Relaxed structures from a DFT study of the bcc W(110) / 7 N atoms per nm² / bcc W(110) junction

They can include metastable forms and reference structures, such as a clean host or a free molecule. Learned potentials proposed many of the starting structures, and made any amorphous part.

The stack (N4W78), relaxed in r2SCAN under constraints:
82
Lattice="7.7624 0 0 2.5875 7.3185 0 0 0 34" pbc="T T F"
W 3.881 0 6.5
W 1.294 0.915 6.5
W 6.469 1.83 6.5
W 3.881 2.744 6.5
W 1.294 3.659 6.5
W 6.469 4.574 6.5
W 3.881 5.489 6.5
W 9.056 6.404 6.5
W 0 0 8.741
W 5.175 0.915 8.741
W 2.587 1.83 8.741
W 7.762 2.744 8.741
W 5.175 3.659 8.741
W 2.587 4.574 8.741
W 7.762 5.489 8.741
W 5.175 6.404 8.741
W 9.051 3.67 10.947
W 1.294 0.903 10.984
W 6.463 1.812 10.992
W 3.893 2.74 10.984
W 6.456 4.57 10.983
W 3.897 5.494 11.003
W 9.063 6.409 10.989
W 6.472 7.315 10.993
W 2.524 1.908 13.112
W 7.736 2.72 13.187
W 5.186 3.639 13.249
W 2.603 4.56 13.203
W 7.773 5.44 13.162
W 5.145 0.865 13.319
W 5.258 6.422 13.315
W 2.627 7.302 13.289
N 3.481 0.741 14.538
W 1.289 3.638 15.325
N 2.703 7.197 15.443
W 6.652 1.729 15.502
W 4.036 2.576 15.546
W 6.475 4.508 15.477
W 3.869 5.365 15.472
W 8.733 6.263 15.467
W 1.801 0.853 15.661
N 7.021 6.394 16.515
N 2.266 2.468 16.768
W 5.28 0.698 17.679
W 8.057 2.481 17.71
W 5.376 3.437 17.735
W 2.767 4.221 17.724
W 5.33 6.222 17.65
W 2.701 7.059 17.715
W 7.977 5.144 17.87
W 1.462 0.647 19.931
W 6.645 1.564 19.933
W 4.064 2.484 19.94
W 4.058 5.23 19.946
W 6.627 7.075 19.94
W 1.493 3.367 20.013
W 6.643 4.308 19.969
W 9.239 6.145 19.962
W 5.357 0.646 22.186
W 2.772 1.557 22.189
W 7.939 2.476 22.192
W 5.346 3.386 22.186
W 2.772 4.313 22.195
W 7.941 5.223 22.197
W 5.355 6.136 22.186
W 2.773 7.06 22.182
W 1.475 0.646 24.432
W 6.65 1.56 24.432
W 4.063 2.475 24.432
W 1.475 3.39 24.432
W 6.65 4.305 24.432
W 4.063 5.22 24.432
W 9.238 6.134 24.432
W 6.65 7.049 24.432
W 5.356 0.646 26.673
W 2.769 1.56 26.673
W 7.944 2.475 26.673
W 5.356 3.39 26.673
W 2.769 4.305 26.673
W 7.944 5.22 26.673
W 5.356 6.134 26.673
W 2.769 7.049 26.673

One of the parted halves (N2W40), relaxed in r2SCAN with the first 16 atoms held:
42
Lattice="7.7624 0 0 2.5875 7.3185 0 0 0 34" pbc="T T F"
W 3.881 0 6.5
W 1.294 0.915 6.5
W 6.469 1.83 6.5
W 3.881 2.744 6.5
W 1.294 3.659 6.5
W 6.469 4.574 6.5
W 3.881 5.489 6.5
W 9.056 6.404 6.5
W 0 0 8.741
W 5.175 0.915 8.741
W 2.587 1.83 8.741
W 7.762 2.744 8.741
W 5.175 3.659 8.741
W 2.587 4.574 8.741
W 7.762 5.489 8.741
W 5.175 6.404 8.741
W 3.879 0.005 10.993
W 1.295 0.917 10.982
W 6.466 1.829 10.974
W 3.879 2.745 10.982
W 1.298 3.655 10.989
W 6.468 4.572 10.989
W 3.885 5.492 10.972
W 9.059 6.404 10.989
W 0.025 0.024 13.177
W 7.751 2.755 13.244
W 5.147 3.645 13.179
W 2.585 4.59 13.245
W 7.759 5.496 13.209
W 5.179 0.902 13.265
W 2.585 1.835 13.253
W 5.188 6.397 13.268
W 6.472 1.818 15.37
W 8.945 3.818 15.406
W 6.339 4.47 15.427
W 3.895 5.485 15.368
W 9.198 6.495 15.427
W 1.357 0.95 15.463
W 3.834 2.696 15.462
W 6.59 7.15 15.578
N 7.75 5.51 16.402
N 2.989 1.267 16.532

One of the parted halves (N2W40), relaxed in r2SCAN with the first 16 atoms held:
42
Lattice="7.7624 0 0 2.5875 7.3185 0 0 0 34" pbc="T T F"
W 1.722 0.306 24.784
W 6.897 1.221 24.784
W 4.31 2.136 24.784
W 1.722 3.051 24.784
W 6.897 3.966 24.784
W 4.31 4.88 24.784
W 9.485 5.795 24.784
W 6.897 6.71 24.784
W 5.604 0.306 27.024
W 3.016 1.221 27.024
W 8.191 2.136 27.024
W 5.604 3.051 27.024
W 3.016 3.966 27.024
W 8.191 4.88 27.024
W 5.604 5.795 27.024
W 3.016 6.71 27.024
N 2.123 2.485 16.992
N 6.884 6.728 17.124
W 3.136 1.05 17.946
W 5.745 0.394 18.098
W 8.253 2.168 18.063
W 2.968 3.914 18.063
W 8.08 5.037 18.12
W 5.473 5.689 18.097
W 5.606 3.036 18.155
W 3.029 6.703 18.157
W 1.735 0.297 20.257
W 6.922 1.244 20.348
W 4.314 2.121 20.26
W 1.72 3.054 20.272
W 6.885 3.974 20.281
W 4.281 4.864 20.346
W 9.482 5.809 20.279
W 6.894 6.715 20.316
W 5.606 0.306 22.535
W 3.013 1.226 22.532
W 8.192 2.137 22.542
W 3.014 3.966 22.543
W 8.195 4.875 22.536
W 5.603 5.792 22.535
W 5.601 3.049 22.551
W 3.019 6.712 22.553

One of the parted halves (N3W40), relaxed in r2SCAN with the first 16 atoms held:
43
Lattice="7.7624 0 0 2.5875 7.3185 0 0 0 34" pbc="T T F"
W 3.881 0 6.5
W 1.294 0.915 6.5
W 6.469 1.83 6.5
W 3.881 2.744 6.5
W 1.294 3.659 6.5
W 6.469 4.574 6.5
W 3.881 5.489 6.5
W 9.056 6.404 6.5
W 0 0 8.741
W 5.175 0.915 8.741
W 2.587 1.83 8.741
W 7.762 2.744 8.741
W 5.175 3.659 8.741
W 2.587 4.574 8.741
W 7.762 5.489 8.741
W 5.175 6.404 8.741
W 3.879 0.003 10.986
W 1.3 0.92 10.982
W 6.463 1.832 10.979
W 3.878 2.739 10.981
W 1.298 3.652 10.982
W 6.47 4.572 10.986
W 3.887 5.489 10.979
W 9.057 6.403 10.989
W 0.029 0.023 13.163
W 2.579 1.818 13.231
W 7.748 2.762 13.246
W 5.147 3.644 13.208
W 2.591 4.569 13.246
W 7.773 5.491 13.184
W 5.171 0.902 13.27
W 5.201 6.389 13.27
W 1.363 0.949 15.441
W 6.524 1.751 15.352
W 8.928 3.807 15.384
W 3.848 5.549 15.372
W 9.218 6.481 15.404
W 6.251 4.41 15.53
W 6.634 7.121 15.541
W 3.814 2.688 15.6
N 7.758 5.463 16.316
N 3.009 1.166 16.536
N 4.631 4.115 16.62

One of the parted halves (NW40), relaxed in r2SCAN with the first 16 atoms held:
41
Lattice="7.7624 0 0 2.5875 7.3185 0 0 0 34" pbc="T T F"
W 1.722 0.306 24.784
W 6.897 1.221 24.784
W 4.31 2.136 24.784
W 1.722 3.051 24.784
W 6.897 3.966 24.784
W 4.31 4.88 24.784
W 9.485 5.795 24.784
W 6.897 6.71 24.784
W 5.604 0.306 27.024
W 3.016 1.221 27.024
W 8.191 2.136 27.024
W 5.604 3.051 27.024
W 3.016 3.966 27.024
W 8.191 4.88 27.024
W 5.604 5.795 27.024
W 3.016 6.71 27.024
N 4.592 7.229 16.973
W 5.603 0.305 18.146
W 3.007 1.209 18.067
W 8.149 2.203 18.137
W 5.592 3.055 18.131
W 3.022 3.968 18.144
W 8.191 4.89 18.132
W 5.631 5.758 18.077
W 3.035 6.714 18.067
W 1.723 0.307 20.296
W 6.9 1.215 20.283
W 4.323 2.15 20.317
W 1.731 3.048 20.283
W 6.894 3.97 20.293
W 4.302 4.887 20.282
W 9.468 5.789 20.318
W 6.894 6.719 20.283
W 5.603 0.307 22.548
W 3.019 1.225 22.54
W 8.193 2.134 22.538
W 5.605 3.049 22.534
W 3.017 3.967 22.548
W 8.192 4.879 22.535
W 5.604 5.795 22.54
W 3.012 6.709 22.54

One of the parted halves (NW40), relaxed in r2SCAN with the first 16 atoms held:
41
Lattice="7.7624 0 0 2.5875 7.3185 0 0 0 34" pbc="T T F"
W 3.881 0 6.5
W 1.294 0.915 6.5
W 6.469 1.83 6.5
W 3.881 2.744 6.5
W 1.294 3.659 6.5
W 6.469 4.574 6.5
W 3.881 5.489 6.5
W 9.056 6.404 6.5
W 0 0 8.741
W 5.175 0.915 8.741
W 2.587 1.83 8.741
W 7.762 2.744 8.741
W 5.175 3.659 8.741
W 2.587 4.574 8.741
W 7.762 5.489 8.741
W 5.175 6.404 8.741
W 3.881 0.001 10.984
W 1.294 0.918 10.989
W 6.468 1.83 10.977
W 3.88 2.747 10.99
W 9.054 3.663 10.986
W 6.467 4.571 10.984
W 3.882 5.49 10.977
W 9.06 6.406 10.985
W 0.017 0.009 13.207
W 5.184 0.912 13.242
W 2.592 1.828 13.231
W 7.755 2.75 13.241
W 5.163 3.649 13.207
W 2.586 4.583 13.241
W 7.763 5.491 13.228
W 5.179 6.397 13.241
W 3.854 0.042 15.447
W 1.295 0.908 15.393
W 6.465 1.831 15.379
W 3.895 2.744 15.394
W 1.338 3.595 15.386
W 3.883 5.494 15.378
W 6.48 4.59 15.459
W 9.038 6.403 15.459
N 7.48 5.893 16.552

One of the parted halves (N3W40), relaxed in r2SCAN with the first 16 atoms held:
43
Lattice="7.7624 0 0 2.5875 7.3185 0 0 0 34" pbc="T T F"
W 1.722 0.306 24.784
W 6.897 1.221 24.784
W 4.31 2.136 24.784
W 1.722 3.051 24.784
W 6.897 3.966 24.784
W 4.31 4.88 24.784
W 9.485 5.795 24.784
W 6.897 6.71 24.784
W 5.604 0.306 27.024
W 3.016 1.221 27.024
W 8.191 2.136 27.024
W 5.604 3.051 27.024
W 3.016 3.966 27.024
W 8.191 4.88 27.024
W 5.604 5.795 27.024
W 3.016 6.71 27.024
N 3.77 2.586 16.904
N 4.734 6.958 16.988
N 6.896 3.936 17.21
W 2.95 1.162 17.925
W 5.387 2.884 17.995
W 5.772 5.595 17.983
W 8.065 2.282 18.14
W 8.355 4.956 18.12
W 3.088 6.741 18.082
W 5.661 0.225 18.172
W 2.985 4.023 18.153
W 1.714 0.293 20.293
W 6.884 1.237 20.278
W 4.283 2.118 20.317
W 1.727 3.044 20.278
W 6.909 3.965 20.34
W 4.337 4.863 20.254
W 6.894 6.694 20.253
W 9.515 5.816 20.362
W 5.598 0.308 22.546
W 3.014 1.215 22.543
W 8.196 2.128 22.542
W 5.606 3.048 22.538
W 3.022 3.965 22.545
W 8.193 4.879 22.535
W 5.603 5.797 22.538
W 3.023 6.714 22.542

One of the parted halves (N2W40), relaxed in r2SCAN with the first 16 atoms held:
42
Lattice="7.7624 0 0 2.5875 7.3185 0 0 0 34" pbc="T T F"
W 3.881 0 6.5
W 1.294 0.915 6.5
W 6.469 1.83 6.5
W 3.881 2.744 6.5
W 1.294 3.659 6.5
W 6.469 4.574 6.5
W 3.881 5.489 6.5
W 9.056 6.404 6.5
W 0 0 8.741
W 5.175 0.915 8.741
W 2.587 1.83 8.741
W 7.762 2.744 8.741
W 5.175 3.659 8.741
W 2.587 4.574 8.741
W 7.762 5.489 8.741
W 5.175 6.404 8.741
W 3.884 0.002 10.973
W 1.292 0.913 10.982
W 6.471 1.825 10.993
W 3.879 2.745 10.989
W 9.053 3.657 10.972
W 6.469 4.576 10.989
W 3.877 5.494 10.988
W 9.059 6.403 10.981
W 2.563 1.807 13.176
W 5.178 3.654 13.209
W 2.59 4.56 13.245
W 7.791 5.504 13.178
W 5.187 6.395 13.243
W 5.171 0.929 13.264
W 7.75 2.753 13.267
W 2.59 7.314 13.251
W 3.878 0.014 15.369
W 3.739 2.655 15.426
W 9.043 3.665 15.367
W 6.599 4.681 15.428
W 3.993 5.331 15.405
W 1.231 0.882 15.462
W 9.105 6.455 15.461
W 6.348 2.001 15.577
N 5.188 3.641 16.4
N 7.361 0.566 16.532

One of the parted halves (N2W40), relaxed in r2SCAN with the first 16 atoms held:
42
Lattice="7.7624 0 0 2.5875 7.3185 0 0 0 34" pbc="T T F"
W 1.722 0.306 24.784
W 6.897 1.221 24.784
W 4.31 2.136 24.784
W 1.722 3.051 24.784
W 6.897 3.966 24.784
W 4.31 4.88 24.784
W 9.485 5.795 24.784
W 6.897 6.71 24.784
W 5.604 0.306 27.024
W 3.016 1.221 27.024
W 8.191 2.136 27.024
W 5.604 3.051 27.024
W 3.016 3.966 27.024
W 8.191 4.88 27.024
W 5.604 5.795 27.024
W 3.016 6.71 27.024
N 1.326 0.868 16.991
N 6.914 3.942 17.125
W 8.074 2.301 17.947
W 2.955 1.185 18.063
W 5.465 2.959 18.098
W 8.323 4.983 18.097
W 5.716 5.637 18.119
W 3.067 6.758 18.064
W 5.603 0.318 18.154
W 3.006 3.97 18.156
W 1.727 0.301 20.272
W 6.895 1.233 20.26
W 4.287 2.111 20.348
W 1.712 3.058 20.257
W 6.902 3.958 20.316
W 4.314 4.864 20.279
W 9.515 5.808 20.346
W 6.911 6.699 20.28
W 3.016 1.219 22.542
W 8.195 2.13 22.532
W 5.602 3.05 22.535
W 8.192 4.882 22.535
W 5.6 5.799 22.536
W 3.019 6.708 22.542
W 5.608 0.307 22.551
W 3.014 3.962 22.553

One of the parted halves (N3W40), relaxed in r2SCAN with the first 16 atoms held:
43
Lattice="7.7624 0 0 2.5875 7.3185 0 0 0 34" pbc="T T F"
W 3.881 0 6.5
W 1.294 0.915 6.5
W 6.469 1.83 6.5
W 3.881 2.744 6.5
W 1.294 3.659 6.5
W 6.469 4.574 6.5
W 3.881 5.489 6.5
W 9.056 6.404 6.5
W 0 0 8.741
W 5.175 0.915 8.741
W 2.587 1.83 8.741
W 7.762 2.744 8.741
W 5.175 3.659 8.741
W 2.587 4.574 8.741
W 7.762 5.489 8.741
W 5.175 6.404 8.741
W 1.285 0.912 10.982
W 6.473 1.824 10.981
W 3.88 2.744 10.99
W 9.054 3.666 10.978
W 6.469 4.572 10.986
W 3.878 5.492 10.987
W 9.061 6.405 10.981
W 6.465 7.315 10.98
W 0.011 0.007 13.232
W 5.177 0.912 13.247
W 2.555 1.812 13.163
W 7.747 2.765 13.247
W 5.17 3.651 13.182
W 7.784 5.512 13.207
W 2.599 4.575 13.272
W 5.179 6.376 13.267
W 3.833 0.054 15.371
W 1.235 0.861 15.44
W 6.367 1.998 15.385
W 3.75 2.621 15.403
W 1.343 3.582 15.35
W 6.694 4.729 15.53
W 4.011 5.27 15.535
W 9.13 6.453 15.601
N 5.199 3.658 16.31
N 3.071 6.696 16.535
N 7.509 6.16 16.619

One of the parted halves (NW40), relaxed in r2SCAN with the first 16 atoms held:
41
Lattice="7.7624 0 0 2.5875 7.3185 0 0 0 34" pbc="T T F"
W 1.722 0.306 24.784
W 6.897 1.221 24.784
W 4.31 2.136 24.784
W 1.722 3.051 24.784
W 6.897 3.966 24.784
W 4.31 4.88 24.784
W 9.485 5.795 24.784
W 6.897 6.71 24.784
W 5.604 0.306 27.024
W 3.016 1.221 27.024
W 8.191 2.136 27.024
W 5.604 3.051 27.024
W 3.016 3.966 27.024
W 8.191 4.88 27.024
W 5.604 5.795 27.024
W 3.016 6.71 27.024
N 7.179 6.312 16.974
W 5.594 0.293 18.067
W 2.973 1.287 18.136
W 8.179 2.138 18.131
W 5.609 3.051 18.145
W 3.015 3.974 18.132
W 8.218 4.841 18.077
W 5.621 5.797 18.067
W 3.016 6.707 18.146
W 1.725 0.298 20.283
W 6.91 1.233 20.317
W 4.318 2.131 20.283
W 1.719 3.053 20.293
W 6.889 3.97 20.282
W 4.293 4.872 20.318
W 9.481 5.803 20.283
W 6.898 6.71 20.297
W 5.606 0.31 22.54
W 3.018 1.219 22.539
W 8.193 2.134 22.534
W 5.604 3.051 22.548
W 3.016 3.963 22.535
W 8.192 4.88 22.54
W 5.6 5.794 22.54
W 3.016 6.71 22.548

One of the parted halves (NW40), relaxed in r2SCAN with the first 16 atoms held:
41
Lattice="7.7624 0 0 2.5875 7.3185 0 0 0 34" pbc="T T F"
W 3.881 0 6.5
W 1.294 0.915 6.5
W 6.469 1.83 6.5
W 3.881 2.744 6.5
W 1.294 3.659 6.5
W 6.469 4.574 6.5
W 3.881 5.489 6.5
W 9.056 6.404 6.5
W 0 0 8.741
W 5.175 0.915 8.741
W 2.587 1.83 8.741
W 7.762 2.744 8.741
W 5.175 3.659 8.741
W 2.587 4.574 8.741
W 7.762 5.489 8.741
W 5.175 6.404 8.741
W 3.882 0.001 10.977
W 1.294 0.913 10.989
W 6.469 1.829 10.984
W 3.877 2.743 10.985
W 1.293 3.659 10.977
W 6.471 4.578 10.984
W 3.883 5.487 10.986
W 9.058 6.402 10.99
W 7.759 0.003 13.232
W 5.167 0.92 13.242
W 2.571 1.822 13.206
W 7.759 2.752 13.241
W 5.176 3.659 13.228
W 2.59 4.567 13.241
W 7.775 5.501 13.207
W 5.183 6.399 13.242
W 3.887 0.001 15.379
W 1.293 0.923 15.392
W 6.495 1.791 15.449
W 1.293 3.657 15.378
W 3.839 5.553 15.388
W 9.044 6.406 15.393
W 3.899 2.747 15.458
W 6.459 4.561 15.459
N 5.454 3.265 16.552

One of the parted halves (N3W40), relaxed in r2SCAN with the first 16 atoms held:
43
Lattice="7.7624 0 0 2.5875 7.3185 0 0 0 34" pbc="T T F"
W 1.722 0.306 24.784
W 6.897 1.221 24.784
W 4.31 2.136 24.784
W 1.722 3.051 24.784
W 6.897 3.966 24.784
W 4.31 4.88 24.784
W 9.485 5.795 24.784
W 6.897 6.71 24.784
W 5.604 0.306 27.024
W 3.016 1.221 27.024
W 8.191 2.136 27.024
W 5.604 3.051 27.024
W 3.016 3.966 27.024
W 8.191 4.88 27.024
W 5.604 5.795 27.024
W 3.016 6.71 27.024
N 1.181 0.759 16.905
N 2.145 5.129 16.989
N 4.309 2.108 17.209
W 2.95 6.652 17.926
W 2.8 1.056 17.995
W 3.183 3.767 17.984
W 5.478 0.452 18.14
W 5.767 3.127 18.12
W 8.262 4.912 18.083
W 8.16 2.194 18.153
W 5.661 5.715 18.171
W 1.695 0.29 20.317
W 6.902 1.215 20.278
W 4.322 2.137 20.34
W 1.749 3.035 20.255
W 4.307 4.866 20.253
W 9.477 5.783 20.293
W 6.884 6.727 20.278
W 6.927 3.987 20.362
W 5.608 0.299 22.543
W 3.018 1.219 22.538
W 8.197 2.136 22.545
W 5.605 3.05 22.535
W 3.015 3.968 22.538
W 8.197 4.885 22.542
W 5.598 5.798 22.546
W 3.014 6.704 22.544
